Relaxed surfaces of Zr3N2 (Immm)

Miller indices refer to the conventional cell with roughly a = 3.2 Å, b = 9.7 Å, c = 4.6 Å. A slab's termination, or an adsorbate's site, needn't be the most stable one. Unless it was free, the lattice is the bulk crystal's, which may come from another functional.

A (130) slab (12 N and 18 Zr atoms), relaxed in r2SCAN:
30
Lattice="4.5122 0 0 -2.2561 6.9794 0 0 0 26.8246" pbc="T T F"
N 2.256 2.28 7.523
N 2.256 6.908 7.508
Zr 0 2.145 7.589
Zr 2.256 0.07 7.733
Zr 2.256 4.572 7.726
Zr 2.256 6.897 9.839
N 2.256 4.614 9.89
N 0 6.97 9.945
Zr 2.256 2.293 9.957
Zr 0 4.705 9.994
Zr 2.256 4.556 12.128
N 2.256 2.291 12.238
Zr 0 6.976 12.247
Zr 0 2.414 12.344
N 0 4.681 12.285
Zr 2.256 2.257 14.481
N 0 6.969 14.539
N 0 2.38 14.586
Zr 0 4.674 14.578
Zr 0 0.115 14.697
Zr 0 6.945 16.83
N 0 0.057 16.935
Zr 0 2.378 16.868
N 0 4.68 16.88
Zr 2.256 4.754 16.986
Zr 0 0.099 19.098
Zr 0 4.601 19.092
Zr 2.256 2.526 19.235
N 0 2.391 19.301
N 2.256 4.742 19.317

A (011) slab (8 N and 12 Zr atoms), relaxed in r2SCAN:
20
Lattice="3.2773 0 0 1.6387 5.4438 0 0 0 29.9435" pbc="T T F"
Zr 3.277 3.786 7.618
N 1.639 2.367 8.067
Zr 3.277 0.949 8.737
N 3.277 4.843 9.46
Zr 1.639 3.447 10.172
Zr 1.639 0.249 11.578
N 1.639 4.292 12.255
Zr 3.277 2.82 12.96
N 1.639 1.333 13.586
Zr 1.639 5.384 14.217
Zr 1.639 2.096 15.727
N 3.277 0.704 16.357
Zr 3.277 4.66 16.983
N 1.639 3.188 17.689
Zr 3.277 1.788 18.366
Zr 1.639 4.033 19.772
N 3.277 2.637 20.483
Zr 1.639 1.087 21.206
N 1.639 5.113 21.877
Zr 3.277 3.694 22.326

A (001) slab (12 N and 18 Zr atoms), relaxed in r2SCAN:
30
Lattice="3.2773 0 0 0 9.9085 0 0 0 26.2804" pbc="T T F"
N 0 3.298 7.421
N 0 6.61 7.421
Zr 1.639 1.843 7.572
Zr 1.639 8.065 7.572
Zr 1.639 4.954 7.689
N 1.639 1.624 9.74
N 1.639 8.284 9.74
Zr 0 0 9.792
Zr 0 3.191 9.782
Zr 0 6.717 9.782
Zr 1.639 1.796 11.997
N 0 3.346 12.031
N 0 6.562 12.031
Zr 1.639 8.113 11.997
Zr 1.639 4.954 12.066
Zr 0 0 14.214
N 1.639 1.608 14.249
N 1.639 8.301 14.249
Zr 0 3.159 14.284
Zr 0 6.75 14.284
Zr 1.639 1.763 16.498
N 0 3.33 16.541
Zr 1.639 4.954 16.488
N 0 6.579 16.541
Zr 1.639 8.145 16.498
Zr 0 0 18.591
Zr 0 3.111 18.708
Zr 0 6.798 18.708
N 1.639 1.656 18.86
N 1.639 8.252 18.86

A (013) slab (14 N and 21 Zr atoms), relaxed in r2SCAN:
35
Lattice="3.2773 0 0 1.6387 15.0331 0 0 0 24.8724" pbc="T T F"
Zr 3.277 3.314 7.602
N 1.639 1.85 7.681
Zr 3.277 0.317 8.232
N 3.277 13.675 8.205
Zr 1.639 12.26 8.539
Zr 1.639 8.775 9.037
N 3.277 7.274 9.103
Zr 1.639 5.693 9.368
N 3.277 4 9.616
Zr 1.639 2.457 9.975
Zr 3.277 13.927 10.545
N 1.639 12.388 10.731
Zr 3.277 10.81 10.992
N 1.639 9.2 11.183
Zr 3.277 7.662 11.427
Zr 3.277 4.196 11.906
N 1.639 2.623 12.177
Zr 3.277 1.016 12.436
N 3.277 14.441 12.696
Zr 1.639 12.868 12.966
Zr 1.639 9.402 13.445
N 3.277 7.865 13.689
Zr 1.639 6.255 13.881
N 3.277 4.677 14.141
Zr 1.639 3.138 14.327
Zr 3.277 14.607 14.898
N 1.639 13.065 15.257
Zr 3.277 11.372 15.504
Zr 3.277 8.289 15.835
N 1.639 9.79 15.769
Zr 3.277 4.804 16.333
Zr 3.277 1.714 16.641
N 1.639 3.39 16.668
N 1.639 0.182 17.192
Zr 1.639 13.75 17.271

A (053) slab (18 N and 27 Zr atoms), relaxed in r2SCAN with the first 20 atoms held:
45
Lattice="3.2773 0 0 1.6387 18.6588 0 0 0 27.2147" pbc="T T F"
Zr 1.639 17.501 11.328
N 1.639 13.424 11.59
Zr 1.639 9.402 11.81
N 1.639 5.38 12.031
Zr 1.639 1.303 12.292
Zr 3.277 12.19 12.526
N 3.277 8.114 12.788
Zr 3.277 4.092 13.008
N 3.277 0.07 13.229
Zr 1.639 14.652 13.49
Zr 1.639 6.88 13.724
N 1.639 2.804 13.986
Zr 3.277 17.44 14.206
N 3.277 13.418 14.427
Zr 3.277 9.342 14.688
Zr 3.277 1.57 14.922
N 1.639 16.152 15.184
Zr 1.639 12.13 15.404
N 1.639 8.108 15.625
Zr 1.639 4.031 15.886
Zr 3.277 3.927 7.742
N 1.639 2.628 8.309
Zr 3.277 17.21 8.786
Zr 3.277 1.326 9.264
N 3.277 5.175 9.335
N 1.639 15.944 9.547
Zr 1.639 11.899 10.025
Zr 1.639 3.977 10.249
N 1.639 0.02 10.35
Zr 3.277 14.71 10.525
N 3.277 10.642 10.769
Zr 3.277 6.52 11.024
Zr 3.277 14.944 16.113
N 3.277 10.865 16.448
Zr 3.277 6.829 16.674
N 3.277 2.845 16.852
Zr 1.639 17.481 17.025
Zr 1.639 9.635 17.198
N 1.639 5.575 17.662
Zr 1.639 1.587 17.916
N 3.277 16.242 17.976
Zr 3.277 4.329 18.441
N 3.277 0.3 18.859
Zr 1.639 15.135 18.899
Zr 3.277 17.691 19.638

A (170) slab (18 N and 27 Zr atoms), relaxed in r2SCAN:
45
Lattice="4.5122 0 0 -2.2561 12.4948 0 0 0 26.3253" pbc="T T F"
N 2.256 11.434 7.556
Zr -0.001 11.484 7.723
Zr 2.256 6.148 8.137
Zr -0.001 0.893 8.399
N 2.256 0.973 8.362
N 2.255 8.145 8.762
Zr 0 8.17 9.06
Zr 2.256 2.927 9.401
Zr 2.256 10.278 9.465
N 0 10.354 9.599
N 2.256 5.126 10.043
Zr 0 5.187 10.222
Zr 0 12.486 10.587
Zr 2.256 7.262 10.94
N 0 7.345 11.055
N 2.256 2.147 11.442
Zr 0 2.216 11.561
Zr 0 9.507 11.838
Zr 2.256 4.291 12.171
N 0 4.322 12.35
N 0 11.629 12.693
Zr 2.256 11.692 12.85
Zr 0 6.477 13.163
Zr 2.256 1.263 13.475
N 0 1.326 13.632
N 0 8.633 13.975
Zr 2.256 8.664 14.154
Zr 0 3.448 14.487
Zr 0 10.739 14.764
N 2.256 10.808 14.884
N 0 5.61 15.27
Zr 2.257 5.692 15.386
Zr 0 0.469 15.738
Zr 0 7.768 16.103
N 2.256 7.829 16.283
N 0 2.601 16.726
Zr 2.257 2.677 16.861
Zr 2.256 10.028 16.924
Zr 0 4.785 17.266
N 2.257 4.81 17.563
Zr 0.001 12.061 17.926
N 2.257 11.982 17.963
Zr 2.256 6.807 18.189
Zr 0.001 1.471 18.603
N 2.257 1.521 18.769

A (141) slab (12 N and 18 Zr atoms), relaxed in r2SCAN:
30
Lattice="5.5768 0 0 1.0636 7.2574 0 0 0 25.0577" pbc="T T F"
Zr 2.992 4.226 7.597
N 3.968 6.114 7.83
Zr 3.585 0.922 8.119
N 4.642 3.059 8.274
Zr 5.646 5.067 8.617
Zr 0.895 2.228 9.239
N 1.942 4.211 9.504
Zr 2.867 6.272 9.852
N 2.756 1.103 10.051
Zr 3.743 3.141 10.352
Zr 4.626 0.233 11.115
N 5.58 2.268 11.352
Zr 0.976 4.341 11.625
N 1.918 6.432 11.918
Zr 1.831 1.193 12.095
Zr 3.746 5.571 12.962
N 3.659 0.332 13.14
Zr 4.601 2.423 13.433
N 5.573 4.496 13.705
Zr 6.527 6.531 13.943
Zr 1.834 3.623 14.706
N 2.82 5.661 15.007
Zr 2.71 0.492 15.206
N 3.634 2.553 15.553
Zr 4.681 4.536 15.819
Zr 5.508 1.697 16.441
N 0.935 3.705 16.783
Zr 1.992 5.842 16.939
N 1.609 0.65 17.228
Zr 2.585 2.538 17.461

A (031) slab (24 N and 36 Zr atoms), relaxed in r2SCAN:
60
Lattice="6.5546 0 0 1.6387 8.3877 0 0 0 30.9908" pbc="T T F"
Zr 0.057 0.046 7.769
Zr 3.226 0.049 7.759
Zr 1.635 2.666 7.752
N 3.28 1.888 8.844
N 6.551 1.893 8.848
N 3.284 7.399 8.76
N 6.55 7.478 8.773
Zr 4.917 1.016 10.095
Zr 1.635 6.473 10.078
Zr 4.917 6.477 10.09
Zr 1.64 0.915 10.236
Zr 3.26 3.6 10.273
Zr 6.572 3.607 10.278
N 3.275 5.566 11.424
N 6.556 5.582 11.425
N 4.914 2.764 11.533
N 1.641 2.767 11.564
Zr 1.639 4.719 12.699
Zr 4.915 4.708 12.692
Zr 3.279 1.846 12.882
Zr 6.553 1.848 12.881
Zr 3.276 7.341 12.907
Zr 6.556 7.338 12.915
N 4.916 0.865 14.144
N 1.639 0.867 14.157
N 1.637 6.42 14.174
N 4.918 6.418 14.171
Zr 1.64 8.329 15.365
Zr 4.915 8.332 15.368
Zr 3.277 5.463 15.491
Zr 6.555 5.46 15.5
Zr 1.638 2.594 15.626
Zr 4.917 2.591 15.622
N 3.277 1.67 16.847
N 6.555 1.669 16.834
N 1.64 4.503 16.817
N 4.914 4.505 16.82
Zr 1.64 0.687 18.11
Zr 4.915 0.689 18.109
Zr 3.276 3.585 18.075
Zr 6.556 3.582 18.084
Zr 1.638 6.204 18.291
Zr 4.917 6.215 18.299
N 1.637 8.156 19.427
N 4.918 8.159 19.458
N 3.276 5.341 19.566
N 6.557 5.357 19.567
Zr 3.26 7.316 20.712
Zr 6.572 7.323 20.718
Zr 6.554 1.62 20.755
Zr 3.276 1.519 20.896
Zr 1.642 4.449 20.913
Zr 4.915 4.445 20.901
N 1.642 0.643 22.143
N 4.914 0.647 22.146
N 3.282 3.444 22.218
N 6.548 3.524 22.231
Zr 1.582 2.489 23.222
Zr 4.967 2.486 23.231
Zr 1.642 8.257 23.239

A (021) slab (14 N and 21 Zr atoms), relaxed in r2SCAN with the first 14 atoms held:
35
Lattice="3.2773 0 0 0 13.4021 0 0 0 27.6036" pbc="T T F"
Zr 0 12.58 11.764
N 1.639 5.753 11.879
N 0 8.544 12.389
Zr 1.639 1.716 12.504
Zr 0 4.557 12.968
Zr 1.639 7.399 13.432
N 0 0.571 13.547
N 1.639 3.362 14.057
Zr 0 9.936 14.172
Zr 1.639 12.778 14.636
Zr 0 2.217 15.1
N 1.639 8.791 15.215
N 0 11.582 15.725
Zr 1.639 4.754 15.84
Zr 0 3.818 7.582
Zr 1.639 6.429 8.082
N 1.639 2.627 8.469
N 0 5.415 9.104
Zr 1.639 12.042 9.25
Zr 0 1.434 9.532
N 0 10.901 10.137
Zr 1.639 4.266 10.163
N 1.639 0.273 10.691
Zr 0 6.873 10.843
Zr 1.639 9.727 11.253
Zr 0 7.631 16.371
Zr 1.639 10.543 16.83
N 0 3.681 16.919
Zr 0 13.148 17.368
N 1.639 6.471 17.468
Zr 1.639 2.485 18.118
Zr 0 5.296 18.341
N 1.639 12.043 18.391
N 0 1.264 19.182
Zr 1.639 0.025 19.865

A (150) slab (28 N and 42 Zr atoms), relaxed in r2SCAN:
70
Lattice="4.5122 0 0 0 19.1493 0 0 0 26.8705" pbc="T T F"
Zr 0 15.421 7.666
N 2.256 8.13 8.042
N 0 17.505 8.005
Zr 0 8.201 8.2
Zr 2.256 17.571 8.304
Zr 0 0.468 8.625
N 2.256 0.614 8.557
Zr 2.256 10.169 8.632
N 0 10.254 8.579
Zr 2.256 2.726 9.316
Zr 0 12.331 9.346
N 2.256 4.981 9.656
N 0 14.612 9.671
Zr 2.256 14.707 9.844
Zr 0 5.034 9.906
Zr 2.256 7.191 10.062
N 0 7.277 10.192
Zr 0 16.873 10.285
N 2.256 16.929 10.41
Zr 2.256 -0.001 10.945
Zr 0 9.564 10.909
N 2.256 2.238 11.44
Zr 0 2.295 11.548
N 0 11.823 11.473
Zr 2.256 11.924 11.584
Zr 2.256 4.435 11.918
Zr 0 14.062 11.896
N 0 4.536 12.03
N 2.256 14.109 12.088
Zr 0 6.768 12.529
Zr 2.256 16.348 12.608
N 0 9.004 13.118
N 2.256 18.575 13.129
Zr 2.256 9.084 13.269
Zr 0 18.665 13.278
Zr 2.256 1.646 13.592
Zr 0 11.227 13.601
N 0 1.735 13.741
N 2.256 11.307 13.753
Zr 0 3.963 14.263
Zr 2.256 13.543 14.342
N 0 6.201 14.782
N 2.256 15.775 14.84
Zr 2.256 6.249 14.975
Zr 0 15.875 14.953
Zr 0 8.386 15.287
Zr 2.256 18.015 15.322
N 2.256 8.487 15.398
N 0 18.073 15.43
Zr 0 1.162 15.926
Zr 2.256 10.747 15.962
N 0 3.381 16.461
Zr 2.256 3.438 16.585
N 2.256 13.034 16.679
Zr 0 13.119 16.808
Zr 0 5.604 17.027
Zr 2.256 15.277 16.965
N 2.256 5.699 17.199
N 0 15.33 17.214
Zr 2.256 7.98 17.525
Zr 0 17.584 17.555
Zr 2.256 0.693 18.245
Zr 0 10.142 18.239
N 0 0.547 18.314
N 2.256 10.056 18.291
Zr 0 2.74 18.567
Zr 2.256 12.11 18.671
N 0 12.181 18.829
N 2.256 2.806 18.866
Zr 2.256 4.889 19.205

A (150) slab (14 N and 21 Zr atoms), relaxed in r2SCAN with the first 12 atoms held:
35
Lattice="4.5122 0 0 -2.2561 9.5747 0 0 0 26.3347" pbc="T T F"
Zr 2.256 4.443 11.369
N 0 4.531 11.516
Zr 0 6.77 12.052
N 0 9.009 12.587
Zr 2.256 9.098 12.734
Zr 2.256 1.638 13.065
N 0 1.727 13.212
Zr 0 3.966 13.747
N 0 6.205 14.283
Zr 2.256 6.293 14.43
Zr 0 8.408 14.761
N 2.256 8.497 14.907
N 2.256 8.124 7.5
Zr 0 8.196 7.664
N 2.256 0.674 8.039
Zr 0 0.583 8.118
Zr 2.256 2.778 8.793
N 2.256 5.017 9.148
Zr 0 5.062 9.389
Zr 2.256 7.224 9.549
N 0 7.28 9.676
Zr 0 9.563 10.376
N 2.256 2.243 10.932
Zr 0 2.312 11.023
Zr 0 1.171 15.395
N 0 3.395 15.936
Zr 2.256 3.463 16.055
Zr 0 5.626 16.503
N 2.256 5.741 16.68
Zr 2.256 8.042 17.024
Zr 2.256 0.707 17.717
N 0 0.565 17.773
Zr 0 2.755 18.038
N 2.256 2.821 18.332
Zr 2.256 4.903 18.679

A (031) slab (12 N and 18 Zr atoms), relaxed in r2SCAN with the first 13 atoms held:
30
Lattice="3.2773 0 0 1.6387 8.3877 0 0 0 30.8805" pbc="T T F"
Zr 1.639 4.697 12.72
Zr 3.277 1.82 12.83
Zr 3.277 7.332 12.941
N 1.639 0.865 14.135
N 1.639 6.417 14.191
Zr 1.639 8.338 15.385
Zr 3.277 5.461 15.495
Zr 1.639 2.585 15.606
N 1.639 4.506 16.8
N 3.277 1.67 16.856
Zr 3.277 3.591 18.05
Zr 1.639 0.715 18.161
Zr 1.639 6.226 18.271
Zr 3.277 0.018 7.692
Zr 1.639 2.696 7.669
N 3.277 7.443 8.781
N 3.277 1.89 8.855
Zr 1.639 0.97 10.122
Zr 1.639 6.467 10.091
Zr 3.277 3.635 10.289
N 3.277 5.579 11.433
N 1.639 2.754 11.548
N 3.277 5.368 19.533
N 1.639 8.142 19.47
Zr 3.277 1.627 20.764
Zr 3.277 7.373 20.763
Zr 1.639 4.478 20.927
N 1.639 0.78 21.991
N 3.277 3.484 22.23
Zr 1.639 2.43 23.158

A (152) slab (16 N and 24 Zr atoms), relaxed in r2SCAN:
40
Lattice="7.3349 0 0 -3.0051 7.3683 0 0 0 26.1092" pbc="T T F"
Zr 1.55 4.823 7.676
N 3.587 4.287 8.016
Zr -1.59 3.92 8.388
N 0.717 3.213 8.709
Zr -0.602 6.824 8.904
Zr 2.842 2.661 9.247
N 1.482 6.291 9.183
Zr 3.619 5.795 9.692
Zr 0.154 1.574 10.125
N -1.494 5.189 10.1
N 2.268 0.929 10.568
Zr 0.676 4.572 10.577
Zr 4.468 0.364 10.988
N 3.648 7.213 11.444
Zr 5.249 3.519 11.562
Zr -1.554 6.584 11.811
N 0.043 2.917 11.955
Zr 2.261 2.365 12.368
N 4.458 1.802 12.803
Zr 3.043 5.545 12.945
Zr 6.591 1.224 13.164
N 5.177 4.967 13.306
Zr 0.039 4.403 13.741
N 2.257 3.851 14.154
Zr 3.854 0.184 14.298
Zr 4.386 3.25 14.548
N 2.981 6.924 14.665
Zr -2.168 6.405 15.122
Zr 1.623 2.196 15.532
N 0.031 5.84 15.541
N 3.793 1.579 16.009
Zr 2.146 5.195 15.985
Zr 6.015 0.973 16.417
N 0.817 0.477 16.927
Zr -0.542 4.108 16.862
Zr -0.103 7.313 17.206
N 1.582 3.556 17.4
Zr 3.89 2.849 17.722
N 6.047 2.482 18.093
Zr 0.75 1.946 18.433

A (053) slab (18 N and 27 Zr atoms), relaxed in r2SCAN:
45
Lattice="3.2773 0 0 1.6387 18.6588 0 0 0 26.0166" pbc="T T F"
Zr 3.277 3.768 7.581
Zr 1.639 6.378 8.215
N 1.639 10.459 8.264
N 1.639 2.522 8.379
Zr 3.277 9.407 8.828
Zr 3.277 17.179 8.817
N 3.277 5.238 9.196
Zr 3.277 1.262 9.336
N 1.639 15.949 9.595
Zr 1.639 11.877 9.815
Zr 1.639 4.03 10.193
N 3.277 18.656 10.399
Zr 3.277 14.681 10.577
N 3.277 10.666 10.742
Zr 3.277 6.591 11.037
Zr 1.639 17.472 11.383
N 1.639 13.403 11.59
Zr 1.639 9.394 11.826
N 1.639 5.387 12.023
Zr 1.639 1.29 12.29
Zr 3.277 12.194 12.493
N 3.277 8.076 12.747
Zr 3.277 4.092 13.008
N 3.277 0.107 13.269
Zr 1.639 14.649 13.524
Zr 1.639 6.894 13.727
N 1.639 2.797 13.994
Zr 3.277 17.448 14.191
N 3.277 13.439 14.426
Zr 3.277 9.37 14.634
Zr 3.277 1.593 14.98
N 1.639 16.176 15.275
Zr 1.639 12.161 15.44
N 1.639 8.187 15.618
Zr 1.639 4.153 15.823
Zr 3.277 14.966 16.202
N 3.277 10.894 16.421
Zr 3.277 6.922 16.681
N 3.277 2.945 16.821
Zr 1.639 9.663 17.199
Zr 1.639 17.435 17.189
N 1.639 5.661 17.638
Zr 1.639 1.806 17.802
N 3.277 16.383 17.753
Zr 3.277 4.416 18.435

A (172) slab (20 N and 30 Zr atoms), relaxed in r2SCAN with the first 19 atoms held:
50
Lattice="7.9575 0 0 -2.488 8.1761 0 0 0 26.7936" pbc="T T F"
Zr 3.979 1.918 11.411
N 0 2.022 11.547
N 5.399 6.938 11.868
Zr 1.42 7.042 12.004
Zr 1.35 3.741 12.271
Zr 1.279 0.44 12.537
N 5.258 0.544 12.673
N 2.7 5.46 12.994
Zr -1.279 5.564 13.13
Zr 6.608 2.263 13.397
Zr 4.049 7.138 13.663
N 0.07 7.242 13.799
N 0 3.982 14.12
Zr 3.979 4.086 14.256
Zr 3.908 0.785 14.523
Zr 1.35 5.66 14.789
N 5.329 5.763 14.926
N 5.258 2.504 15.246
Zr 1.279 2.607 15.382
Zr -1.054 4.834 7.691
N 0.073 6.43 8.286
N 0.122 3.481 8.623
Zr 4.165 3.289 8.725
Zr 3.736 0.011 8.968
N 5.468 4.993 9.221
Zr 1.445 5.032 9.359
N 5.272 1.694 9.59
Zr 1.316 1.946 9.694
Zr -1.299 6.745 10.029
Zr 6.669 3.384 10.355
N 2.708 3.514 10.385
N 2.576 0.279 10.739
Zr 6.567 0.38 10.835
Zr 4.105 5.207 11.129
Zr -1.277 7.455 15.692
Zr 6.628 4.149 15.923
N 2.673 4.266 16.066
N 2.551 0.993 16.414
Zr 6.558 1.077 16.393
Zr 4.077 5.965 16.761
Zr 3.951 2.621 17.056
N -0.029 2.848 17.199
N 5.374 7.661 17.548
Zr 1.461 7.797 17.542
Zr 1.515 4.578 17.851
Zr 1.129 1.224 18.121
N 5.215 1.232 18.317
N 2.677 6.3 18.511
Zr 6.527 2.825 18.845
Zr 4 7.857 19.103
